Relaxed structures from a DFT study of the gas-phase ligand exchange GaF3 + AlI3 → GaF2I + AlFI2

They can include metastable forms and fragments. Learned potentials proposed many of the starting structures.

A free molecule (2 F, 1 Ga and 1 I atoms, singlet), relaxed in ωB97X-D3(BJ):
4
pbc="F F F"
Ga -0.018 0.132 0.007
F -1.592 0.869 0.029
F 1.307 1.257 0.052
I 0.303 -2.257 -0.087

The products' complex (1 Al, 3 F, 1 Ga and 3 I atoms, singlet), relaxed in ωB97X-D3(BJ):
8
pbc="F F F"
Ga -0.738 1.173 -0.734
F -0.72 2.579 0.297
F 1.074 -2.454 -0.275
F 0.979 0.322 -0.283
Al 0.736 -1.147 0.664
I -1.012 1.248 -3.143
I 1.548 -0.952 2.942
I -1.868 -0.769 0.532
